Relaxed crystal structures

BaBiSe2F (P4/nmm), relaxed in r2SCAN+rVV10:
{"group": "P4/nmm", "origin": 2, "cell": {"a": 4.263, "c": 14.737}, "sites": [["Ba", "2c", 0.25, 0.25, 0.1048], ["Bi", "2c", 0.25, 0.25, 0.6254], ["Se", "2c", 0.25, 0.25, 0.3952], ["Se", "2c", 0.25, 0.25, 0.8023], ["F", "2a", 0.75, 0.25, 0]]}

BiF5 (I4/m), relaxed in r2SCAN+rVV10:
{"group": "I4/m", "cell": {"a": 6.29, "c": 4.26}, "sites": [["Bi", "2a", 0, 0, 0], ["F", "2b", 0, 0, 0.5], ["F", "8h", 0.2954, 0.1019, 0]]}

BaSe2 (C2/c), relaxed in r2SCAN+rVV10:
{"group": "C2/c", "cell": {"a": 9.775, "b": 4.917, "c": 9.314, "beta": 117.9}, "sites": [["Ba", "4e", 0, 0.128, 0.25], ["Se", "8f", 0.1567, 0.371, 0.027]]}

BaBiF6 (R-3), relaxed in r2SCAN+rVV10:
{"group": "R-3", "cell": {"a": 7.386, "c": 15.419}, "sites": [["Ba", "6c", 0, 0, 0.264], ["Bi", "3a", 0, 0, 0], ["Bi", "3b", 0, 0, 0.5], ["F", "18f", 0.2281, 0.0429, 0.0835], ["F", "18f", 0.255, 0.0532, 0.5946]]}

BaBiF6 (C222), relaxed in r2SCAN+rVV10:
{"group": "C222", "cell": {"a": 7.847, "b": 12.108, "c": 5.278}, "sites": [["Ba", "4k", 0.25, 0.25, 0.5773], ["Bi", "2a", 0, 0, 0], ["Bi", "2b", 0.5, 0, 0], ["F", "8l", 0.7722, 0.0568, 0.1897], ["F", "8l", 0.0646, 0.127, 0.2398], ["F", "8l", 0.4481, 0.1465, 0.2563]]}

BaBiF6 (C2), relaxed in r2SCAN+rVV10:
{"group": "C2", "cell": {"a": 12.081, "b": 7.872, "c": 4.868, "beta": 90.06}, "sites": [["Ba", "4c", 0.2343, 0, 0.4121], ["Bi", "2a", 0, 0.2422, 0], ["Bi", "2a", 0, 0.7405, 0], ["F", "4c", 0.0289, 0.9691, 0.2361], ["F", "4c", 0.0776, 0.5134, 0.8476], ["F", "4c", 0.0988, 0.6798, 0.3289], ["F", "4c", 0.1151, 0.2909, 0.3658], ["F", "4c", 0.1523, 0.8082, 0.8414], ["F", "4c", 0.173, 0.161, 0.8636]]}

BiF3 (Pnma), relaxed in r2SCAN+rVV10:
{"group": "Pnma", "cell": {"a": 6.795, "b": 7.149, "c": 4.357}, "sites": [["Bi", "4c", 0.3731, 0.25, 0.0684], ["F", "4c", 0.5128, 0.25, 0.5669], ["F", "8d", 0.1629, 0.0685, 0.404]]}

Bi2F9 (R-3), relaxed in r2SCAN+rVV10:
{"group": "R-3", "cell": {"a": 10.465, "c": 17.271}, "sites": [["Bi", "3a", 0, 0, 0], ["Bi", "9d", 0.5, 0, 0.5], ["F", "18f", 0.1942, 0.154, 0.0744], ["F", "18f", 0.2467, 0.9515, 0.1553], ["F", "18f", 0.1794, 0.1344, 0.2419]]}

BaBiF6 (P1), relaxed in r2SCAN+rVV10:
{"group": "P1", "cell": {"a": 6.606, "b": 7.155, "c": 4.965, "alpha": 90.63, "beta": 97.37, "gamma": 93.26}, "sites": [["Ba", "1a", 0.249, 0.293, 0.019], ["Ba", "1a", 0.743, 0.6976, 0.9614], ["Bi", "1a", 0.2458, 0.8293, 0.4593], ["Bi", "1a", 0.7447, 0.1894, 0.5311], ["F", "1a", 0.1151, 0.5756, 0.2721], ["F", "1a", 0.1163, 0.8964, 0.0778], ["F", "1a", 0.1456, 0.1087, 0.5242], ["F", "1a", 0.281, 0.6458, 0.7785], ["F", "1a", 0.4526, 0.0308, 0.2751], ["F", "1a", 0.4642, 0.9543, 0.7575], ["F", "1a", 0.4995, 0.6949, 0.3749], ["F", "1a", 0.9352, 0.8122, 0.525], ["F", "1a", 0.9229, 0.4275, 0.7192], ["F", "1a", 0.8281, 0.1024, 0.9627], ["F", "1a", 0.6579, 0.3915, 0.2086], ["F", "1a", 0.5116, 0.339, 0.6703]]}

BaBiF6 (C2), relaxed in r2SCAN:
{"group": "C2", "cell": {"a": 11.835, "b": 7.945, "c": 5.334, "beta": 89.86}, "sites": [["Ba", "4c", 0.2415, 0, 0.4393], ["Bi", "2a", 0, 0.2496, 0], ["Bi", "2a", 0, 0.7479, 0], ["F", "4c", 0.0439, 0.9761, 0.2044], ["F", "4c", 0.0787, 0.5218, 0.8559], ["F", "4c", 0.1002, 0.6852, 0.3004], ["F", "4c", 0.1253, 0.2932, 0.3144], ["F", "4c", 0.1463, 0.8145, 0.8176], ["F", "4c", 0.1652, 0.1959, 0.7963]]}

BaBiF6 (P-1), relaxed in r2SCAN+rVV10:
{"group": "P-1", "cell": {"a": 6.79, "b": 13.891, "c": 4.988, "alpha": 91.75, "beta": 94.5, "gamma": 95.67}, "sites": [["Ba", "2i", 0.2641, 0.4066, 0.0616], ["Ba", "2i", 0.7791, 0.1083, 1.0039], ["Bi", "2i", 0.2699, 0.1621, 0.4488], ["Bi", "2i", 0.7721, 0.3445, 0.5529], ["F", "2i", 0.106, 0.0384, 0.2568], ["F", "2i", 0.147, 0.2068, 0.0897], ["F", "2i", 0.2111, 0.3036, 0.5649], ["F", "2i", 0.2583, 0.0685, 0.755], ["F", "2i", 0.4879, 0.2597, 0.2638], ["F", "2i", 0.5179, 0.2059, 0.7233], ["F", "2i", 0.4747, 0.075, 0.3065], ["F", "2i", 0.9585, 0.1618, 0.5311], ["F", "2i", 0.9598, 0.4663, 0.7346], ["F", "2i", 0.8613, 0.3036, 0.9854], ["F", "2i", 0.6563, 0.4545, 0.3062], ["F", "2i", 0.5694, 0.4051, 0.7805]]}

BaBiF6 (P1), relaxed in r2SCAN+rVV10:
{"group": "P1", "cell": {"a": 7.596, "b": 7.423, "c": 7.143, "alpha": 101.01, "beta": 49.49, "gamma": 123.51}, "sites": [["Ba", "1a", 0.472, 0.736, 0.792], ["Ba", "1a", 0.4058, 0.2632, 0.2843], ["Bi", "1a", -0.0148, -0.0176, 0.0377], ["Bi", "1a", -0.1539, 0.3955, 0.4997], ["F", "1a", 0.4843, 0.1376, 0.8703], ["F", "1a", 0.9722, 0.9193, 0.3438], ["F", "1a", 0.4654, 0.3461, 0.6331], ["F", "1a", 0.0986, 0.7639, 0.8588], ["F", "1a", 0.8929, -0.0102, 0.7983], ["F", "1a", 0.58, 0.6793, 0.3053], ["F", "1a", 0.6601, 0.0775, 0.4464], ["F", "1a", 0.004, 0.3579, 0.6243], ["F", "1a", 0.8984, 0.4516, 0.185], ["F", "1a", 0.7406, 0.565, 0.7716], ["F", "1a", 0.1853, 0.3681, 0.1756], ["F", "1a", 0.2028, 0.7208, 0.3006]]}
